Relaxed point defects in MoNb2SiTe6 (Pnma)

Each is one defect in a periodic cell, named by the atoms that it adds and removes. Nearby atoms may have rearranged, and its site needn't be the most stable one. Unless it was free, the lattice is the bulk crystal's, which may come from another functional.

Te in place of one Nb atom (Mo8Nb15Si8Te49, charge -1), relaxed in r2SCAN+rVV10:
80
Lattice="-12.5927 0 0 -6.2963 0 11.4065 0 14.3608 0" pbc="T T T"
Te -2.264 1.766 0.069
Te -2.263 5.414 0.067
Nb -10.717 3.591 0.376
Nb -4.397 3.589 0.415
Si -12.096 10.769 0.84
Si -5.8 10.771 0.839
Mo -7.504 3.589 1.626
Te -7.539 8.878 1.738
Te -1.241 8.886 1.738
Te -7.54 12.66 1.737
Te -1.24 12.655 1.737
Mo -1.107 3.59 1.867
Te -11.702 1.71 2.119
Te -11.705 5.473 2.118
Nb -9.611 10.767 2.141
Nb -3.313 10.771 2.138
Te -5.446 1.77 2.181
Te -5.446 5.411 2.178
Te -8.562 1.823 3.445
Te -8.564 5.358 3.438
Te -2.243 1.72 3.546
Te -2.244 5.461 3.545
Nb -12.753 10.771 3.571
Nb -6.465 10.771 3.57
Mo -10.642 3.592 3.815
Mo -4.222 3.591 3.921
Te -10.672 8.875 3.971
Te -4.387 8.885 3.958
Te -10.67 12.664 3.971
Te -4.387 12.658 3.959
Si -15.22 10.772 4.863
Si -8.928 10.77 4.865
Te -6.853 3.593 5.04
Nb -13.823 3.591 5.271
Te -11.708 1.747 5.639
Te -11.708 5.432 5.641
Te -13.49 8.938 5.759
Te -7.193 8.939 5.766
Te -13.489 12.604 5.76
Te -7.195 12.602 5.766
Te -5.068 1.505 5.859
Te -5.069 5.674 5.861
Nb -11.344 10.77 6.124
Nb -5.046 10.771 6.123
Si -9.915 3.588 6.487
Si -16.198 3.588 6.563
Te -14.456 1.701 7.451
Te -8.316 1.668 7.484
Te -14.457 5.477 7.452
Te -8.315 5.51 7.488
Mo -14.639 10.77 7.57
Mo -8.349 10.769 7.576
Nb -12.401 3.589 7.819
Nb -6.181 3.588 7.765
Te -16.638 8.909 7.867
Te -10.349 8.901 7.862
Te -16.639 12.632 7.869
Te -10.349 12.64 7.86
Nb -15.607 3.59 9.216
Nb -9.301 3.589 9.269
Te -13.496 8.907 9.256
Te -7.206 8.902 9.259
Te -13.497 12.634 9.257
Te -7.205 12.638 9.257
Mo -17.795 10.769 9.541
Mo -11.49 10.771 9.538
Te -17.714 1.722 9.612
Te -17.713 5.458 9.609
Te -11.393 1.698 9.687
Te -11.392 5.479 9.688
Si -13.131 3.588 10.512
Si -6.842 3.591 10.536
Nb -14.508 10.77 10.987
Nb -8.21 10.771 10.987
Te -14.907 1.712 11.345
Te -14.903 5.468 11.342
Te -16.657 8.939 11.358
Te -10.357 8.938 11.356
Te -16.656 12.598 11.356
Te -10.356 12.603 11.356

Te in place of one Mo atom (Mo7Nb16Si8Te49, charge -2), relaxed in r2SCAN+rVV10:
80
Lattice="-12.5927 0 0 -6.2963 0 11.4065 0 14.3608 0" pbc="T T T"
Te -8.573 1.775 0.095
Te -8.57 5.409 0.092
Nb -10.792 3.593 0.35
Nb -4.383 3.588 0.388
Si -12.119 10.77 0.858
Si -5.823 10.771 0.85
Te -7.552 8.891 1.743
Te -7.55 12.655 1.746
Mo -1.199 3.591 1.791
Te -1.274 8.888 1.759
Te -1.274 12.651 1.758
Te -11.864 1.614 1.94
Mo -7.367 3.591 1.931
Te -11.869 5.577 1.93
Te -5.337 1.732 2.138
Te -5.335 5.448 2.134
Nb -9.628 10.772 2.157
Nb -3.343 10.771 2.16
Te -10.067 3.602 3.224
Te -8.24 1.465 3.615
Te -2.213 1.73 3.571
Te -2.213 5.454 3.569
Te -8.231 5.72 3.62
Nb -12.775 10.771 3.589
Nb -6.481 10.772 3.589
Mo -4.209 3.592 3.82
Te -10.696 8.874 3.987
Te -4.4 8.878 3.989
Te -10.697 12.669 3.988
Te -4.399 12.664 3.991
Si -15.236 10.77 4.884
Si -8.948 10.772 4.884
Nb -13.87 3.592 5.336
Nb -7.536 3.59 5.338
Te -5.366 1.77 5.64
Te -5.367 5.409 5.642
Te -11.69 1.748 5.805
Te -11.689 5.431 5.806
Te -13.505 8.93 5.779
Te -7.211 8.946 5.786
Te -13.503 12.608 5.781
Te -7.209 12.596 5.793
Nb -11.362 10.768 6.143
Nb -5.064 10.769 6.142
Si -9.97 3.588 6.474
Si -3.652 3.59 6.551
Te -14.55 1.696 7.472
Te -8.195 1.675 7.477
Te -14.548 5.483 7.475
Te -8.194 5.504 7.479
Mo -14.664 10.771 7.583
Mo -8.367 10.769 7.597
Nb -6.128 3.589 7.815
Nb -12.506 3.588 7.89
Te -16.664 8.902 7.878
Te -10.366 8.897 7.878
Te -16.665 12.638 7.878
Te -10.365 12.642 7.875
Nb -9.305 3.589 9.219
Nb -15.615 3.59 9.277
Te -13.521 8.902 9.269
Te -7.224 8.899 9.281
Te -13.52 12.642 9.268
Te -7.227 12.639 9.281
Mo -11.515 10.771 9.547
Te -17.672 1.692 9.62
Te -17.672 5.489 9.617
Mo -17.816 10.77 9.555
Te -11.399 1.7 9.667
Te -11.399 5.477 9.664
Si -6.858 3.59 10.512
Si -13.123 3.59 10.581
Nb -14.525 10.773 10.996
Nb -8.233 10.769 11.005
Te -8.574 1.747 11.396
Te -8.576 5.433 11.392
Te -16.672 8.944 11.373
Te -10.381 8.94 11.37
Te -16.673 12.599 11.371
Te -10.379 12.599 11.368

Te in place of one Mo atom (Mo7Nb16Si8Te49, charge -1, atomic moments summing to 0.7 μB), relaxed in r2SCAN+rVV10:
80
Lattice="-12.5927 0 0 -6.2963 0 11.4065 0 14.3608 0" pbc="T T T"
Te -2.277 1.74 0.005
Te -2.278 5.44 0.002
Te -8.568 1.771 0.093
Te -8.567 5.413 0.09
Nb -10.794 3.592 0.34
Nb -4.378 3.589 0.406
Si -5.818 10.772 0.846
Si -12.114 10.771 0.852
Te -7.549 8.892 1.74
Te -7.547 12.653 1.742
Mo -1.202 3.591 1.801
Te -1.27 8.892 1.753
Te -1.268 12.648 1.753
Te -11.878 1.59 1.925
Mo -7.363 3.592 1.924
Te -11.882 5.596 1.919
Te -5.342 1.728 2.142
Te -5.34 5.456 2.139
Nb -9.625 10.771 2.152
Nb -3.339 10.772 2.155
Te -10.152 3.598 3.152
Te -8.266 1.503 3.624
Te -2.219 1.731 3.575
Te -2.218 5.451 3.574
Te -8.263 5.684 3.625
Nb -12.772 10.77 3.585
Nb -6.477 10.772 3.585
Mo -4.223 3.592 3.826
Te -10.692 8.875 3.982
Te -4.397 8.88 3.983
Te -10.694 12.667 3.984
Te -4.396 12.663 3.987
Si -15.233 10.77 4.88
Si -8.946 10.772 4.878
Nb -13.868 3.591 5.341
Nb -7.508 3.592 5.311
Te -5.359 1.765 5.651
Te -5.359 5.417 5.653
Te -11.685 1.763 5.822
Te -11.682 5.417 5.825
Te -13.5 8.934 5.778
Te -7.207 8.946 5.782
Te -13.5 12.606 5.779
Te -7.206 12.596 5.786
Nb -11.358 10.769 6.139
Nb -5.061 10.77 6.138
Si -9.98 3.588 6.547
Si -3.648 3.59 6.552
Te -14.55 1.69 7.478
Te -8.199 1.698 7.469
Te -14.549 5.489 7.481
Te -8.2 5.481 7.472
Mo -14.661 10.769 7.583
Mo -8.365 10.768 7.592
Nb -6.134 3.59 7.826
Nb -12.511 3.589 7.904
Te -16.661 8.902 7.873
Te -10.364 8.897 7.873
Te -16.661 12.638 7.872
Te -10.362 12.642 7.871
Nb -9.3 3.589 9.247
Nb -15.615 3.59 9.277
Te -13.517 8.901 9.266
Te -7.222 8.9 9.273
Te -13.516 12.64 9.265
Te -7.223 12.639 9.272
Mo -17.81 10.771 9.548
Mo -11.51 10.771 9.543
Te -17.671 1.689 9.622
Te -17.67 5.492 9.62
Te -11.395 1.704 9.682
Te -11.394 5.476 9.679
Si -6.861 3.59 10.521
Si -13.122 3.591 10.591
Nb -14.522 10.771 10.992
Nb -8.229 10.77 10.999
Te -16.669 8.944 11.366
Te -10.376 8.942 11.366
Te -16.668 12.598 11.364
Te -10.374 12.598 11.363

Te in place of one Mo atom (Mo7Nb16Si8Te49, charge +1, atomic moments summing to 0.9 μB), relaxed in r2SCAN+rVV10:
80
Lattice="-12.5927 0 0 -6.2963 0 11.4065 0 14.3608 0" pbc="T T T"
Te -2.288 1.734 0.001
Te -8.561 1.762 0.087
Te -8.557 5.417 0.083
Nb -10.778 3.589 0.358
Nb -4.376 3.586 0.432
Si -12.086 10.771 0.843
Si -5.79 10.77 0.839
Te -7.526 8.891 1.738
Te -1.248 8.897 1.744
Te -1.245 12.641 1.746
Te -7.523 12.651 1.74
Mo -1.169 3.587 1.769
Te -11.908 1.527 1.875
Mo -7.34 3.589 1.864
Te -11.912 5.653 1.872
Nb -9.602 10.77 2.145
Nb -3.316 10.769 2.147
Te -5.34 1.706 2.152
Te -5.339 5.471 2.151
Te -10.367 3.596 3.188
Te -8.332 1.605 3.596
Te -2.217 1.747 3.583
Te -2.216 5.429 3.583
Te -8.329 5.578 3.595
Nb -12.748 10.769 3.578
Nb -6.453 10.77 3.576
Mo -4.247 3.589 3.844
Te -10.668 8.873 3.974
Te -4.372 8.88 3.975
Te -10.669 12.665 3.976
Te -4.371 12.659 3.979
Si -15.209 10.768 4.872
Si -8.923 10.77 4.867
Nb -7.462 3.59 5.294
Nb -13.868 3.587 5.379
Te -5.355 1.745 5.666
Te -5.354 5.431 5.669
Te -13.476 8.933 5.768
Te -7.185 8.943 5.769
Te -13.48 12.603 5.768
Te -7.187 12.596 5.771
Te -11.691 1.756 5.861
Te -11.688 5.417 5.864
Nb -11.337 10.768 6.13
Nb -5.04 10.769 6.129
Si -9.993 3.584 6.611
Si -3.665 3.586 6.566
Te -14.561 1.676 7.499
Te -8.21 1.702 7.451
Te -14.562 5.496 7.501
Te -8.21 5.469 7.455
Mo -14.636 10.766 7.574
Mo -8.342 10.766 7.578
Nb -6.15 3.586 7.838
Nb -12.518 3.586 7.927
Te -16.637 8.903 7.865
Te -10.34 8.897 7.863
Te -16.635 12.636 7.861
Te -10.339 12.64 7.86
Nb -15.619 3.586 9.287
Nb -9.302 3.585 9.26
Te -13.49 8.904 9.257
Te -7.199 8.903 9.259
Te -13.491 12.634 9.255
Te -7.201 12.636 9.258
Mo -17.783 10.774 9.536
Mo -11.48 10.771 9.533
Te -17.676 1.685 9.633
Te -17.675 5.49 9.63
Te -11.394 1.698 9.697
Te -11.392 5.473 9.694
Si -6.855 3.587 10.522
Si -13.114 3.586 10.599
Nb -14.495 10.771 10.987
Nb -8.205 10.77 10.988
Te -8.584 5.439 11.405
Te -16.644 8.947 11.353
Te -10.351 8.942 11.353
Te -16.64 12.594 11.354
Te -10.347 12.596 11.352

Mo in place of one Nb atom (Mo17Nb31Si16Te96, charge +1), relaxed in r2SCAN+rVV10:
160
Lattice="-12.5927 0 -11.4065 -12.5927 0 11.4065 0 14.3608 -11.4065" pbc="T T T"
Nb -12.762 10.772 -19.242
Te -10.682 12.651 -18.852
Te -13.505 8.94 -17.053
Te -13.504 12.598 -17.05
Nb -11.359 10.769 -16.69
Mo -14.642 10.769 -15.235
Mo -8.347 10.768 -15.235
Te -10.358 8.903 -14.961
Te -16.653 12.636 -14.962
Te -10.357 12.634 -14.963
Te -13.506 8.9 -13.556
Te -7.21 8.901 -13.556
Te -19.803 12.639 -13.557
Te -13.507 12.639 -13.557
Te -7.212 12.639 -13.559
Mo -17.794 10.769 -13.281
Mo -11.497 10.77 -13.281
Te -11.357 5.475 -13.153
Si -13.096 3.589 -12.253
Nb -20.8 10.771 -11.825
Nb -14.503 10.771 -11.825
Nb -8.207 10.773 -11.825
Te -16.651 8.943 -11.464
Te -10.354 8.945 -11.465
Te -22.945 12.601 -11.468
Te -16.649 12.6 -11.468
Te -10.354 12.602 -11.468
Te -4.056 12.602 -11.468
Te -14.831 5.419 -11.359
Te -8.528 5.414 -11.341
Nb -10.682 3.59 -10.991
Si -18.385 10.772 -10.569
Si -12.09 10.773 -10.569
Si -5.793 10.774 -10.569
Te -20.124 8.887 -9.666
Te -13.827 8.887 -9.667
Te -7.532 8.89 -9.665
Te -20.125 12.656 -9.666
Te -13.827 12.658 -9.667
Te -7.531 12.659 -9.667
Te -1.234 12.659 -9.668
Mo -13.681 3.591 -9.539
Mo -7.373 3.591 -9.509
Te -11.676 1.718 -9.258
Te -17.98 5.461 -9.27
Te -11.675 5.464 -9.26
Nb -22.202 10.771 -9.274
Nb -15.905 10.773 -9.273
Nb -9.609 10.775 -9.274
Nb -3.312 10.772 -9.273
Te -14.829 1.724 -7.862
Te -21.126 5.459 -7.863
Te -14.829 5.459 -7.862
Te -8.513 1.758 -7.818
Te -8.512 5.424 -7.819
Nb -19.059 10.77 -7.836
Nb -12.763 10.771 -7.836
Nb -6.466 10.772 -7.836
Mo -16.837 3.591 -7.591
Mo -10.522 3.592 -7.575
Te -23.279 8.888 -7.45
Te -16.981 8.889 -7.449
Te -10.684 8.89 -7.45
Te -4.388 8.889 -7.447
Te -16.98 12.653 -7.444
Te -10.685 12.654 -7.446
Te -4.387 12.652 -7.445
Si -21.534 10.766 -6.54
Si -15.237 10.769 -6.539
Si -8.942 10.773 -6.54
Si -2.644 10.771 -6.539
Nb -20.126 3.591 -6.134
Nb -13.821 3.592 -6.134
Mo -7.564 3.591 -6.098
Te -17.98 1.761 -5.777
Te -11.675 1.76 -5.768
Te -5.446 1.793 -5.796
Te -17.979 5.422 -5.775
Te -11.674 5.425 -5.767
Te -5.446 5.39 -5.793
Te -19.801 8.938 -5.645
Te -13.505 8.94 -5.645
Te -7.21 8.945 -5.646
Te -19.801 12.594 -5.644
Te -13.504 12.598 -5.644
Te -7.207 12.6 -5.643
Nb -17.655 10.768 -5.283
Nb -11.359 10.77 -5.284
Nb -5.063 10.771 -5.283
Si -22.545 3.59 -4.877
Si -16.245 3.591 -4.881
Si -9.946 3.592 -4.874
Si -3.655 3.591 -4.882
Te -20.801 1.708 -3.97
Te -14.501 1.707 -3.975
Te -8.199 1.709 -3.993
Te -20.8 5.472 -3.967
Te -14.501 5.474 -3.971
Te -8.197 5.472 -3.99
Te -1.923 5.481 -3.976
Mo -14.642 10.77 -3.829
Mo -8.347 10.771 -3.829
Nb -18.721 3.59 -3.584
Nb -12.423 3.591 -3.578
Nb -6.136 3.59 -3.59
Te -16.653 8.904 -3.553
Te -10.357 8.905 -3.554
Te -4.06 8.904 -3.555
Te -16.653 12.636 -3.557
Te -10.358 12.636 -3.557
Nb -9.274 3.589 -2.155
Te -7.211 8.9 -2.15
Te -13.506 12.64 -2.151
Nb -21.873 3.589 -2.136
Nb -15.576 3.589 -2.147
Nb -2.99 3.589 -2.147
Te -13.506 8.901 -2.149
Mo -17.794 10.772 -1.875
Mo -11.497 10.771 -1.875
Te -17.653 1.702 -1.752
Te -11.353 1.703 -1.755
Te -5.063 1.704 -1.754
Te -17.653 5.475 -1.753
Te -11.353 5.475 -1.754
Te -5.064 5.474 -1.755
Te -23.95 1.702 -1.745
Si -19.389 3.588 -0.846
Si -13.094 3.589 -0.849
Si -6.802 3.589 -0.848
Nb -14.503 10.773 -0.419
Te -16.651 8.946 -0.058
Te -10.355 8.944 -0.058
Te -14.829 1.759 0.047
Te -8.535 1.755 0.046
Te -14.828 5.419 0.044
Te -8.534 5.423 0.043
Te -21.123 1.764 0.069
Te -2.24 1.76 0.051
Nb -16.979 3.59 0.41
Nb -10.679 3.589 0.401
Nb -4.389 3.59 0.405
Si -12.09 10.774 0.837
Te -13.827 8.888 1.74
Mo -13.693 3.59 1.862
Mo -7.395 3.591 1.861
Te -17.966 1.707 2.136
Te -11.679 1.721 2.136
Te -5.386 1.721 2.138
Te -17.965 5.475 2.135
Te -11.679 5.459 2.135
Te -14.828 1.721 3.545
Te -8.534 1.722 3.543
Te -14.828 5.46 3.545
Mo -16.853 3.591 3.811
Mo -10.544 3.591 3.816
Nb -13.832 3.591 5.272
Te -11.688 1.76 5.631
Te -11.687 5.421 5.631
Te -14.516 1.7 7.429
Nb -12.432 3.59 7.824

Nb in place of one Mo atom (Mo15Nb33Si16Te96, charge -1), relaxed in r2SCAN+rVV10:
160
Lattice="-12.5927 0 -11.4065 -12.5927 0 11.4065 0 14.3608 -11.4065" pbc="T T T"
Nb -12.763 10.772 -19.242
Te -10.686 12.657 -18.851
Te -13.506 8.938 -17.052
Te -13.506 12.6 -17.051
Nb -11.36 10.771 -16.69
Mo -14.644 10.769 -15.236
Mo -8.347 10.769 -15.235
Te -10.357 8.904 -14.96
Te -16.654 12.635 -14.962
Te -10.357 12.636 -14.962
Te -13.506 8.901 -13.555
Te -7.21 8.899 -13.555
Te -19.804 12.64 -13.557
Te -13.506 12.639 -13.558
Te -7.21 12.639 -13.556
Mo -17.795 10.771 -13.28
Mo -11.498 10.77 -13.28
Te -11.362 5.474 -13.165
Si -13.101 3.588 -12.25
Nb -20.8 10.771 -11.825
Nb -14.504 10.772 -11.825
Nb -8.207 10.771 -11.825
Te -16.652 8.943 -11.462
Te -10.355 8.941 -11.464
Te -22.945 12.603 -11.468
Te -16.65 12.603 -11.467
Te -10.354 12.601 -11.466
Te -4.057 12.601 -11.466
Te -14.837 5.413 -11.349
Te -8.544 5.419 -11.35
Nb -10.697 3.589 -11.008
Si -18.387 10.774 -10.568
Si -12.09 10.771 -10.568
Si -5.795 10.772 -10.568
Te -20.124 8.886 -9.666
Te -13.831 8.887 -9.666
Te -7.531 8.884 -9.668
Te -20.123 12.662 -9.669
Te -13.827 12.659 -9.667
Te -7.531 12.659 -9.667
Te -1.238 12.658 -9.666
Mo -13.705 3.589 -9.534
Mo -7.396 3.591 -9.523
Te -11.705 1.686 -9.308
Te -17.982 5.459 -9.26
Te -11.705 5.493 -9.308
Nb -22.201 10.775 -9.273
Nb -15.906 10.774 -9.273
Nb -9.609 10.77 -9.273
Nb -3.314 10.77 -9.272
Te -21.129 5.454 -7.854
Te -14.834 1.727 -7.845
Te -8.499 1.69 -7.839
Te -14.835 5.453 -7.847
Te -8.501 5.491 -7.84
Nb -19.06 10.772 -7.836
Nb -12.763 10.77 -7.836
Nb -6.467 10.769 -7.836
Mo -16.854 3.59 -7.579
Nb -10.537 3.589 -7.611
Te -23.278 8.889 -7.448
Te -16.982 8.887 -7.449
Te -10.687 8.883 -7.449
Te -4.39 8.886 -7.447
Te -16.981 12.654 -7.443
Te -10.684 12.651 -7.444
Te -4.388 12.653 -7.446
Si -21.535 10.773 -6.539
Si -15.238 10.769 -6.54
Si -8.942 10.766 -6.539
Si -2.646 10.769 -6.54
Nb -20.128 3.589 -6.125
Nb -13.848 3.59 -6.111
Nb -7.521 3.59 -6.107
Te -17.985 1.759 -5.764
Te -5.378 1.761 -5.761
Te -17.984 5.419 -5.762
Te -5.377 5.419 -5.76
Te -11.698 1.745 -5.729
Te -11.696 5.435 -5.727
Te -19.803 8.939 -5.647
Te -13.508 8.937 -5.646
Te -7.209 8.937 -5.644
Te -19.801 12.6 -5.642
Te -13.504 12.599 -5.644
Te -7.209 12.598 -5.645
Nb -17.656 10.769 -5.283
Nb -11.36 10.767 -5.283
Nb -5.064 10.769 -5.283
Si -22.544 3.589 -4.87
Si -16.255 3.589 -4.865
Si -9.955 3.591 -4.874
Si -3.653 3.589 -4.869
Te -20.803 1.707 -3.962
Te -14.52 1.707 -3.951
Te -20.801 5.471 -3.96
Te -1.91 5.471 -3.963
Te -8.202 1.706 -3.949
Te -14.52 5.471 -3.949
Te -8.202 5.474 -3.948
Mo -14.644 10.769 -3.829
Mo -8.347 10.769 -3.829
Nb -18.725 3.588 -3.569
Nb -12.444 3.589 -3.562
Nb -6.121 3.589 -3.569
Te -16.654 8.903 -3.553
Te -10.356 8.903 -3.553
Te -4.061 8.903 -3.553
Te -16.655 12.636 -3.555
Te -10.358 12.634 -3.556
Nb -21.879 3.588 -2.141
Nb -15.591 3.588 -2.131
Nb -9.284 3.588 -2.139
Nb -2.986 3.588 -2.137
Te -13.506 8.9 -2.149
Te -7.21 8.9 -2.149
Te -13.507 12.639 -2.15
Mo -17.794 10.77 -1.873
Mo -11.498 10.77 -1.873
Te -23.955 1.702 -1.757
Te -17.669 1.7 -1.737
Te -11.365 1.704 -1.741
Te -5.066 1.702 -1.741
Te -17.669 5.475 -1.737
Te -11.364 5.472 -1.742
Te -5.065 5.474 -1.742
Si -19.405 3.588 -0.831
Si -13.104 3.588 -0.84
Si -6.804 3.588 -0.842
Nb -14.504 10.771 -0.418
Te -16.652 8.942 -0.057
Te -10.356 8.944 -0.056
Te -21.139 1.757 0.06
Te -14.837 1.758 0.058
Te -8.541 1.76 0.056
Te -2.246 1.763 0.06
Te -14.836 5.417 0.056
Te -8.54 5.415 0.054
Nb -16.983 3.588 0.415
Nb -10.689 3.588 0.415
Nb -4.394 3.589 0.415
Si -12.09 10.775 0.839
Te -13.827 8.886 1.74
Mo -13.693 3.589 1.871
Mo -7.399 3.589 1.871
Te -17.983 1.727 2.145
Te -11.685 1.721 2.147
Te -5.388 1.721 2.147
Te -17.981 5.452 2.145
Te -11.685 5.457 2.146
Te -14.833 5.455 3.55
Te -14.833 1.723 3.551
Te -8.536 1.724 3.552
Mo -16.837 3.589 3.825
Mo -10.547 3.589 3.825
Nb -13.83 3.589 5.278
Te -11.684 1.761 5.639
Te -11.684 5.419 5.639
Te -14.504 1.708 7.441
Nb -12.426 3.589 7.827
